Relaxed surfaces of Ta3C2 (P-3m1)

Miller indices refer to the conventional cell with roughly a = 3.1 Å, c = 30.2 Å. A slab's termination, or an adsorbate's site, needn't be the most stable one. Unless it was free, the lattice is the bulk crystal's, which may come from another functional.

A (01-17) slab with S added as an adsorbate (C64STa96), relaxed in r2SCAN with the first 80 atoms held:
161
Lattice="6.2521 0 0 -1.563 35.617 0 0 0 22.399" pbc="T T F"
C 1.563 0.026 6.269
C 4.689 0.026 6.269
C 0 11.907 6.293
C 3.126 11.907 6.293
C 1.563 23.873 6.268
C 4.689 23.873 6.268
C 1.563 3.198 6.417
C 4.689 3.198 6.417
Ta 1.563 10.459 6.382
Ta 4.689 10.459 6.382
C 0 15.077 6.449
C 3.126 15.077 6.449
Ta 0 22.369 6.404
Ta 3.126 22.369 6.404
Ta 1.563 34.201 6.38
Ta 4.689 34.201 6.38
Ta 0 1.643 6.533
Ta 3.126 1.643 6.533
C 1.563 6.359 6.55
C 4.689 6.359 6.55
Ta 1.563 13.522 6.561
Ta 4.689 13.522 6.561
C 0 18.24 6.57
C 3.126 18.24 6.57
Ta 0 25.341 6.573
Ta 3.126 25.341 6.573
Ta 0 4.746 6.693
Ta 3.126 4.746 6.693
Ta 1.563 16.623 6.725
Ta 4.689 16.623 6.725
C 1.563 30.024 6.671
C 4.689 30.024 6.671
Ta 0 7.828 6.782
Ta 3.126 7.828 6.782
Ta 1.563 19.693 6.819
Ta 4.689 19.693 6.819
Ta 0 31.52 6.872
Ta 3.126 31.52 6.872
Ta 0 28.539 6.99
Ta 3.126 28.539 6.99
Ta 1.563 -0.002 8.566
Ta 4.689 -0.002 8.566
C 0 1.506 8.638
C 3.126 1.506 8.638
Ta 0 11.877 8.596
Ta 3.126 11.877 8.596
Ta 1.563 23.736 8.588
Ta 4.689 23.736 8.588
C 0 4.655 8.744
C 3.126 4.655 8.744
C 1.563 13.377 8.661
C 4.689 13.377 8.661
C 0 25.22 8.702
C 3.126 25.22 8.702
Ta 1.563 3.047 8.758
Ta 4.689 3.047 8.758
Ta 0 14.921 8.786
Ta 3.126 14.921 8.786
C 1.563 16.532 8.774
C 4.689 16.532 8.774
Ta 1.563 26.766 8.762
Ta 4.689 26.766 8.762
Ta 1.563 6.267 8.924
Ta 4.689 6.267 8.924
C 0 7.826 8.894
C 3.126 7.826 8.894
C 1.563 19.701 8.926
C 4.689 19.701 8.926
Ta 1.563 9.324 9.044
Ta 4.689 9.324 9.044
Ta 0 18.142 8.956
Ta 3.126 18.142 8.956
Ta 1.563 30.009 9.021
Ta 4.689 30.009 9.021
C 0 31.587 8.969
C 3.126 31.587 8.969
Ta 0 21.207 9.075
Ta 3.126 21.207 9.075
Ta 1.563 33.097 9.056
Ta 4.689 33.097 9.056
Ta -0.009 1.447 10.837
Ta 3.135 1.447 10.837
Ta 0 25.17 10.842
Ta 3.126 25.17 10.842
Ta -0.003 4.509 10.94
Ta 3.13 4.509 10.94
Ta 1.563 13.326 10.855
Ta 4.689 13.326 10.855
C 1.563 26.68 10.929
C 4.689 26.68 10.929
Ta -0.001 28.261 10.876
Ta 3.125 28.261 10.88
C 1.563 2.948 10.968
C 4.689 2.954 10.985
C 0 14.826 11.006
C 3.126 14.826 11.006
Ta 1.563 16.383 10.976
Ta 4.689 16.383 10.976
C 1.563 6.125 11.121
C 4.689 6.128 11.123
Ta -0.001 7.74 11.113
Ta 3.127 7.74 11.113
Ta 1.564 19.605 11.14
Ta 4.69 19.605 11.14
Ta -0.001 31.5 11.138
Ta 3.125 31.499 11.129
C 1.563 9.28 11.235
C 4.689 9.28 11.236
C 0 17.996 11.156
C 3.126 17.996 11.156
C 1.563 33.051 11.197
C 4.687 33.051 11.197
Ta 0 10.778 11.307
Ta 3.126 10.778 11.308
C 0 21.145 11.261
C 3.126 21.145 11.261
Ta 1.563 22.653 11.334
Ta 4.689 22.653 11.335
Ta -0.001 34.533 11.32
Ta 3.125 34.545 11.327
Ta 1.564 29.717 12.907
Ta 4.688 29.717 12.908
Ta 1.561 26.743 13.025
Ta 4.688 26.743 13.025
Ta 1.563 2.961 13.056
Ta 4.689 3.005 13.124
Ta 0 14.822 13.117
Ta 3.126 14.822 13.117
Ta 1.563 6.042 13.166
Ta 4.689 6.049 13.172
Ta 0.001 17.906 13.206
Ta 3.127 17.906 13.206
C -0.001 28.241 13.232
C 3.125 28.24 13.234
C 0.005 4.43 13.304
C 3.121 4.43 13.304
Ta 1.563 9.139 13.339
Ta 4.689 9.14 13.341
C 1.563 16.294 13.347
C 4.689 16.294 13.347
Ta 1.557 32.872 13.314
Ta 4.69 32.872 13.314
Ta 0 21.009 13.366
Ta 3.126 21.009 13.366
C 0 7.585 13.455
C 3.126 7.585 13.454
Ta 1.563 12.201 13.522
Ta 4.689 12.201 13.523
C 1.563 19.454 13.483
C 4.69 19.454 13.483
Ta 0.001 24.066 13.521
Ta 3.127 24.066 13.521
Ta 0.03 0.227 13.579
Ta 3.091 0.226 13.579
C -0.001 10.754 13.61
C 3.126 10.754 13.61
C 1.564 22.626 13.63
C 4.69 22.626 13.631
C -0.003 34.323 13.647
C 3.123 34.306 13.58
S 4.687 1.493 15.038
